Relaxed structures: Fm-3m Al(100) on Fm-3m ZrB12(100)

13 cells of Al(100) on 4 of ZrB12(100), with [05-1] along [011]; the film is strained by +3.0% and +3.0% in the plane and −2.9% along its normal. The learned potential PET-MAD placed the film on the substrate, for up to three pairs of terminations. DFT then relaxed up to 6 Å on each side of the interface, with the rest of the substrate held and the rest of the film rigid, and the same atoms of each slab alone.

The interface (Al78B144Zr12), relaxed in r2SCAN+rVV10:
234
Lattice="10.4484 0 0 0 10.4484 0 0 0 34.56" pbc="T T F"
B 3.676 0.275 6.627
B 8.9 0.275 6.627
B 4.969 1.526 6.618
B 10.193 1.526 6.618
B 3.676 5.499 6.627
B 8.9 5.499 6.627
B 4.969 6.75 6.618
B 10.193 6.75 6.618
B 2.029 0.072 6.847
B 7.254 0.072 6.847
B 2.029 5.296 6.847
B 7.254 5.296 6.847
B 5.166 3.155 6.899
B 10.39 3.155 6.899
B 5.166 8.379 6.899
B 10.39 8.379 6.899
Zr 2.651 2.558 7.051
Zr 7.875 2.558 7.051
Zr 2.651 7.782 7.051
Zr 7.875 7.782 7.051
B 0.992 4.239 7.773
B 6.217 4.239 7.773
B 0.992 9.463 7.773
B 6.217 9.463 7.773
B 0.922 0.889 7.862
B 6.146 0.889 7.862
B 4.322 4.308 7.851
B 9.546 4.308 7.851
B 0.922 6.114 7.862
B 6.146 6.114 7.862
B 4.322 9.532 7.851
B 9.546 9.532 7.851
B 4.394 0.838 8.094
B 9.618 0.838 8.094
B 4.394 6.062 8.094
B 9.618 6.062 8.094
B 1.74 3.482 9.124
B 3.524 3.491 9.148
B 6.965 3.482 9.124
B 8.748 3.491 9.148
B 1.74 8.707 9.124
B 3.524 8.715 9.148
B 6.965 8.707 9.124
B 8.748 8.715 9.148
B 1.733 1.701 9.156
B 3.518 1.706 9.25
B 6.957 1.701 9.156
B 8.742 1.706 9.25
B 1.733 6.925 9.156
B 3.518 6.931 9.25
B 6.957 6.925 9.156
B 8.742 6.931 9.25
Zr 0.007 0.004 10.403
Zr 5.232 0.004 10.403
B 2.579 0.823 10.437
B 7.803 0.823 10.437
B 0.857 2.624 10.412
B 4.399 2.647 10.437
B 6.081 2.624 10.412
B 9.623 2.647 10.437
B 2.602 4.366 10.41
B 7.826 4.366 10.41
Zr 0.007 5.228 10.403
Zr 5.232 5.228 10.403
B 2.579 6.047 10.437
B 7.803 6.047 10.437
B 0.857 7.848 10.412
B 6.081 7.848 10.412
B 4.399 7.872 10.437
B 9.623 7.872 10.437
B 2.602 9.59 10.41
B 7.826 9.59 10.41
B 1.726 1.726 11.679
B 3.498 1.726 11.679
B 6.95 1.726 11.679
B 8.723 1.726 11.679
B 1.726 3.498 11.679
B 3.498 3.498 11.679
B 6.95 3.498 11.679
B 8.723 3.498 11.679
B 1.726 6.95 11.679
B 3.498 6.95 11.679
B 6.95 6.95 11.679
B 8.723 6.95 11.679
B 1.726 8.723 11.679
B 3.498 8.723 11.679
B 6.95 8.723 11.679
B 8.723 8.723 11.679
B 4.354 6.071 12.848
B 0.909 0.925 12.904
B 4.343 0.853 12.866
B 6.105 0.866 12.868
B 9.576 0.896 12.866
B 4.317 4.284 12.918
B 6.102 4.322 12.874
B 0.895 4.365 12.864
B 9.564 4.365 12.857
B 6.11 6.095 12.866
B 9.583 6.128 12.854
B 0.909 6.158 12.896
B 4.312 9.515 12.912
B 6.1 9.54 12.89
B 0.877 9.588 12.87
B 9.549 9.584 12.869
Zr 7.817 2.631 13.93
Zr 7.817 7.812 13.921
B 6.981 0.031 14.137
B 10.446 1.826 14.114
B 5.254 3.384 14.137
B 10.42 3.504 14.121
B 1.794 5.244 14.121
B 8.674 5.245 14.106
B 6.992 5.256 14.126
B 10.429 7.072 14.109
B 5.231 8.606 14.136
B 8.668 10.438 14.127
B 1.76 0.006 14.159
B 5.264 1.688 14.177
B 3.481 5.229 14.152
B 5.254 6.916 14.161
B 10.385 8.758 14.16
B 3.454 10.435 14.16
Zr 2.64 2.614 14.293
Zr 2.644 7.819 14.325
B 9.397 1.093 15.297
B 6.263 4.191 15.332
B 0.938 4.327 15.317
B 9.453 6.28 15.313
B 6.256 9.389 15.33
B 4.279 0.868 15.414
B 9.641 4.522 15.417
B 0.78 6.084 15.365
B 4.311 6.097 15.417
B 0.92 9.54 15.388
B 6.029 0.687 15.549
B 0.704 0.825 15.458
B 4.509 4.368 15.458
B 6.025 5.917 15.53
B 4.465 9.566 15.461
B 9.654 9.82 15.524
B 7.279 8.442 16.343
B 8.485 2.047 16.437
B 8.545 7.208 16.447
B 7.217 3.288 16.46
B 1.764 3.493 16.535
B 3.548 3.479 16.541
B 1.596 1.726 16.62
B 3.407 1.741 16.582
B 1.632 6.836 16.647
B 3.459 6.937 16.605
B 1.726 8.652 16.602
B 3.505 8.699 16.564
B 8.885 3.721 16.748
B 6.83 1.607 16.77
B 6.89 6.798 16.763
B 8.867 8.94 16.793
Al 0.184 5.101 17.407
Al 0.494 10.291 17.591
Al 4.705 10.436 17.627
Al 5.242 2.853 17.806
Al 2.871 5.125 17.78
Al 10.39 7.695 17.924
Al 10.376 2.564 17.951
Al 7.746 5.165 18.011
Al 8.362 0.618 18.211
Al 5.207 6.504 18.169
Al 6.955 8.685 18.432
Al 2.854 8.124 18.474
Al 2.45 1.502 18.591
Al 1.665 3.69 20.037
Al 5.83 4.392 20.034
Al 9.731 5.234 20.061
Al 6.56 0.334 20.159
Al 0.131 1.088 20.183
Al 8.227 2.74 20.152
Al 4.957 8.377 20.224
Al 9.07 9.106 20.157
Al 4.326 2.012 20.281
Al 3.374 5.961 20.25
Al 7.415 6.768 20.269
Al 0.987 7.616 20.342
Al 2.594 9.995 20.321
Al 8.597 0.721 22.137
Al 2.179 1.575 22.139
Al 10.222 3.141 22.114
Al 3.807 3.961 22.126
Al 7.812 4.748 22.14
Al 1.358 5.527 22.136
Al 7.003 8.806 22.141
Al 6.246 2.378 22.155
Al 5.418 6.349 22.156
Al 9.413 7.147 22.168
Al 3.016 7.95 22.233
Al 0.576 9.578 22.187
Al 4.592 10.386 22.174
Al 6.606 0.333 24.069
Al 0.176 1.137 24.069
Al 4.195 1.941 24.069
Al 8.213 2.744 24.069
Al 1.784 3.548 24.069
Al 5.802 4.352 24.069
Al 9.821 5.155 24.069
Al 3.391 5.959 24.069
Al 7.41 6.763 24.069
Al 0.98 7.567 24.069
Al 4.999 8.37 24.069
Al 9.017 9.174 24.069
Al 2.587 9.978 24.069
Al 8.617 0.735 26.03
Al 2.188 1.539 26.03
Al 6.206 2.343 26.03
Al 10.225 3.147 26.03
Al 3.795 3.95 26.03
Al 7.814 4.754 26.03
Al 1.384 5.558 26.03
Al 5.403 6.362 26.03
Al 9.421 7.165 26.03
Al 2.991 7.969 26.03
Al 7.01 8.773 26.03
Al 0.58 9.576 26.03
Al 4.599 10.38 26.03
Al 6.608 0.332 28.012
Al 0.178 1.136 28.012
Al 4.197 1.94 28.012
Al 8.215 2.743 28.012
Al 1.786 3.547 28.012
Al 5.804 4.351 28.012
Al 9.823 5.154 28.012
Al 3.393 5.958 28.012
Al 7.412 6.762 28.012
Al 0.982 7.566 28.012
Al 5 8.369 28.012
Al 9.019 9.173 28.012
Al 2.589 9.977 28.012

The strained slab of Fm-3m Al(100) alone (Al78), relaxed in r2SCAN+rVV10:
78
Lattice="10.4484 0 0 0 10.4484 0 0 0 23.04" pbc="T T F"
Al 8.62 0.595 6.73
Al 2.19 1.399 6.73
Al 6.209 2.203 6.73
Al 10.228 3.006 6.73
Al 3.798 3.81 6.73
Al 7.816 4.614 6.73
Al 1.387 5.417 6.73
Al 5.405 6.221 6.73
Al 9.424 7.025 6.73
Al 2.994 7.829 6.73
Al 7.013 8.632 6.73
Al 0.583 9.436 6.73
Al 4.601 10.24 6.73
Al 6.611 0.193 8.671
Al 0.181 0.997 8.671
Al 4.2 1.801 8.671
Al 8.218 2.604 8.671
Al 1.789 3.408 8.671
Al 5.807 4.212 8.671
Al 9.826 5.016 8.671
Al 3.396 5.819 8.671
Al 7.415 6.623 8.671
Al 0.985 7.427 8.671
Al 5.003 8.231 8.671
Al 9.022 9.034 8.671
Al 2.592 9.838 8.671
Al 8.62 0.595 10.585
Al 2.19 1.399 10.585
Al 6.209 2.203 10.585
Al 10.227 3.007 10.585
Al 3.798 3.81 10.585
Al 7.816 4.614 10.585
Al 1.386 5.418 10.585
Al 5.405 6.221 10.585
Al 9.424 7.025 10.585
Al 2.994 7.829 10.585
Al 7.013 8.633 10.585
Al 0.583 9.436 10.585
Al 4.601 10.24 10.585
Al 6.61 0.194 12.504
Al 0.181 0.998 12.504
Al 4.199 1.801 12.504
Al 8.218 2.605 12.504
Al 1.788 3.409 12.504
Al 5.807 4.212 12.504
Al 9.825 5.016 12.504
Al 3.396 5.82 12.504
Al 7.414 6.623 12.504
Al 0.984 7.427 12.504
Al 5.003 8.231 12.504
Al 9.022 9.035 12.504
Al 2.592 9.838 12.504
Al 8.622 0.596 14.466
Al 2.192 1.4 14.466
Al 6.211 2.203 14.466
Al 10.229 3.007 14.466
Al 3.8 3.811 14.466
Al 7.818 4.615 14.466
Al 1.388 5.418 14.466
Al 5.407 6.222 14.466
Al 9.426 7.026 14.466
Al 2.996 7.83 14.466
Al 7.014 8.633 14.466
Al 0.585 9.437 14.466
Al 4.603 10.241 14.466
Al 6.612 0.193 16.447
Al 0.182 0.996 16.447
Al 4.201 1.8 16.447
Al 8.22 2.604 16.447
Al 1.79 3.408 16.447
Al 5.809 4.211 16.447
Al 9.827 5.015 16.447
Al 3.397 5.819 16.447
Al 7.416 6.623 16.447
Al 0.986 7.426 16.447
Al 5.005 8.23 16.447
Al 9.023 9.034 16.447
Al 2.594 9.838 16.447

The interface (Al78B144Zr12), relaxed in r2SCAN+rVV10:
234
Lattice="10.4484 0 0 0 10.4484 0 0 0 34.56" pbc="T T F"
B 0.998 0.994 6.546
B 6.223 0.994 6.546
B 4.235 4.23 6.545
B 9.459 4.23 6.545
B 0.998 6.218 6.546
B 6.223 6.218 6.546
B 4.235 9.454 6.545
B 9.459 9.454 6.545
B 4.634 0.591 6.615
B 9.858 0.591 6.615
B 0.591 4.636 6.604
B 5.815 4.636 6.604
B 4.634 5.815 6.615
B 9.858 5.815 6.615
B 0.591 9.86 6.604
B 5.815 9.86 6.604
B 1.963 1.96 7.389
B 7.187 1.96 7.389
B 3.266 3.268 7.393
B 8.491 3.268 7.393
B 1.963 7.184 7.389
B 7.187 7.184 7.389
B 3.266 8.492 7.393
B 8.491 8.492 7.393
B 3.645 1.582 7.597
B 8.87 1.582 7.597
B 1.581 3.642 7.589
B 6.806 3.642 7.589
B 3.645 6.807 7.597
B 8.87 6.807 7.597
B 1.581 8.866 7.589
B 6.806 8.866 7.589
B 2.582 0.85 8.803
B 7.806 0.85 8.803
B 0.852 2.583 8.804
B 4.378 2.639 8.804
B 6.076 2.583 8.804
B 9.603 2.639 8.804
B 2.632 4.377 8.805
B 7.856 4.377 8.805
B 2.582 6.074 8.803
B 7.806 6.074 8.803
B 0.852 7.808 8.804
B 6.076 7.808 8.804
B 4.378 7.863 8.804
B 9.603 7.863 8.804
B 2.632 9.601 8.805
B 7.856 9.601 8.805
Zr 0.002 5.222 9.046
Zr 5.226 5.222 9.046
Zr 0.002 10.446 9.046
Zr 5.226 10.446 9.046
B 1.718 1.715 10.069
B 3.487 1.74 10.079
B 6.942 1.715 10.069
B 8.712 1.74 10.079
B 1.741 3.482 10.083
B 3.51 3.511 10.066
B 6.965 3.482 10.083
B 8.734 3.511 10.066
B 1.718 6.939 10.069
B 6.942 6.939 10.069
B 3.487 6.964 10.079
B 8.712 6.964 10.079
B 1.741 8.707 10.083
B 3.51 8.736 10.066
B 6.965 8.707 10.083
B 8.734 8.736 10.066
B 0.886 0.886 11.282
B 4.338 0.886 11.282
B 6.111 0.886 11.282
B 9.562 0.886 11.282
B 0.886 4.338 11.282
B 4.338 4.338 11.282
B 6.111 4.338 11.282
B 9.562 4.338 11.282
B 0.886 6.111 11.282
B 4.338 6.111 11.282
B 6.111 6.111 11.282
B 9.562 6.111 11.282
B 0.886 9.562 11.282
B 4.338 9.562 11.282
B 6.111 9.562 11.282
B 9.562 9.562 11.282
B 1.765 0.07 12.543
Zr 2.611 2.612 12.499
B 3.459 5.154 12.543
B 7.004 5.278 12.546
B 5.296 7.001 12.54
Zr 7.835 7.836 12.47
B 10.376 8.671 12.541
B 8.668 10.395 12.546
B 3.456 0.058 12.558
B 0.054 1.768 12.553
B 5.179 1.762 12.568
Zr 7.836 2.613 12.591
B 0.044 3.462 12.568
B 5.169 3.456 12.553
B 1.768 5.166 12.559
B 8.697 5.275 12.576
B 10.387 6.982 12.563
Zr 2.611 7.837 12.554
B 5.285 8.691 12.563
B 6.975 10.397 12.577
B 4.38 6.084 13.73
B 0.844 9.589 13.73
B 9.582 0.849 13.763
B 6.065 0.854 13.827
B 6.09 4.375 13.762
B 9.608 4.37 13.828
B 0.861 6.079 13.786
B 4.363 9.594 13.786
B 0.922 0.927 13.861
B 4.283 0.94 13.872
B 0.941 4.285 13.873
B 4.302 4.298 13.861
B 6.183 6.167 13.852
B 9.532 6.152 13.892
B 6.14 9.521 13.892
B 9.489 9.505 13.852
B 3.492 6.957 14.811
B 1.732 8.716 14.811
B 8.712 1.721 14.874
B 6.96 3.503 14.874
B 1.716 6.948 14.917
B 3.508 8.726 14.917
B 6.928 1.727 14.956
B 8.745 3.497 14.957
B 6.978 6.945 15.245
B 8.695 8.728 15.246
B 1.686 1.694 15.269
B 3.533 1.695 15.292
B 1.691 3.53 15.293
B 3.538 3.531 15.27
B 8.808 6.893 15.344
B 6.865 8.78 15.344
Zr 5.221 5.261 15.9
Zr 0.002 10.412 15.9
Zr 0.086 5.278 15.975
Zr 5.138 10.396 15.975
B 2.747 6.341 16.191
B 4.096 7.669 16.213
B 1.128 8.004 16.213
B 2.476 9.333 16.19
B 7.928 1.122 16.265
B 9.32 2.467 16.274
B 6.353 2.757 16.273
B 7.743 4.103 16.264
B 2.593 0.605 16.405
B 0.59 2.533 16.448
B 4.635 2.692 16.448
B 2.631 4.619 16.406
B 5.815 7.748 16.424
B 9.858 7.924 16.425
B 7.896 5.806 16.457
B 7.777 9.867 16.457
Al 7.836 2.612 18.08
Al 3.71 1.649 18.17
Al 1.515 3.574 18.17
Al 6.866 6.715 18.2
Al 8.805 8.956 18.2
Al 3.037 5.769 18.3
Al 0.493 7.387 18.324
Al 4.73 8.285 18.324
Al 2.185 9.904 18.3
Al 6.606 0.028 18.37
Al 10.445 1.361 18.359
Al 5.225 3.865 18.36
Al 9.067 5.197 18.37
Al 8.357 0.637 20.222
Al 5.866 2.113 20.215
Al 9.805 3.111 20.215
Al 7.314 4.587 20.222
Al 0.99 5.405 20.208
Al 5.016 6.22 20.21
Al 2.611 7.836 20.165
Al 0.206 9.452 20.209
Al 4.233 10.267 20.208
Al 1.855 1.445 20.295
Al 3.368 3.779 20.295
Al 8.989 7.066 20.301
Al 6.682 8.607 20.3
Al 7.835 2.612 22.122
Al 3.003 5.833 22.139
Al 0.608 7.446 22.136
Al 4.615 8.226 22.136
Al 2.219 9.839 22.139
Al 6.246 0.184 22.15
Al 10.264 1.018 22.154
Al 3.843 1.796 22.187
Al 1.379 3.427 22.187
Al 5.407 4.206 22.154
Al 9.425 5.04 22.15
Al 7.011 6.605 22.189
Al 8.66 9.067 22.189
Al 8.237 0.603 24.064
Al 1.807 1.406 24.064
Al 5.826 2.21 24.064
Al 9.845 3.014 24.064
Al 3.415 3.817 24.064
Al 7.433 4.621 24.064
Al 1.004 5.425 24.064
Al 5.022 6.229 24.064
Al 9.041 7.032 24.064
Al 2.611 7.836 24.064
Al 6.63 8.64 24.064
Al 0.2 9.443 24.064
Al 4.219 10.247 24.064
Al 6.23 0.201 26.026
Al 10.249 1.005 26.026
Al 3.819 1.808 26.026
Al 7.837 2.612 26.026
Al 1.408 3.416 26.026
Al 5.426 4.22 26.026
Al 9.445 5.023 26.026
Al 3.015 5.827 26.026
Al 7.034 6.631 26.026
Al 0.604 7.435 26.026
Al 4.623 8.238 26.026
Al 8.641 9.042 26.026
Al 2.211 9.846 26.026
Al 8.239 0.602 28.007
Al 1.809 1.405 28.007
Al 5.828 2.209 28.007
Al 9.847 3.013 28.007
Al 3.417 3.816 28.007
Al 7.435 4.62 28.007
Al 1.006 5.424 28.007
Al 5.024 6.228 28.007
Al 9.043 7.031 28.007
Al 2.613 7.835 28.007
Al 6.632 8.639 28.007
Al 0.202 9.443 28.007
Al 4.221 10.246 28.007
